Relaxed surfaces of SrO (Fm-3m)

Miller indices refer to the conventional cell with roughly a = 5.1 Å. A slab's termination, or an adsorbate's site, needn't be the most stable one. Unless it was free, the lattice is the bulk crystal's, which may come from another functional.

A (100) slab (6 O and 6 Sr atoms), relaxed in r2SCAN+rVV10:
12
Lattice="3.6349 0 0 0 3.6349 0 0 0 28.2513" pbc="T T F"
Sr 0 0 7.724
O 1.817 1.817 7.787
O 0 0 10.242
Sr 1.817 1.817 10.27
Sr 0 0 12.839
O 1.817 1.817 12.852
O 0 0 15.399
Sr 1.817 1.817 15.412
Sr 0 0 17.981
O 1.817 1.817 18.009
O 0 0 20.464
Sr 1.817 1.817 20.527
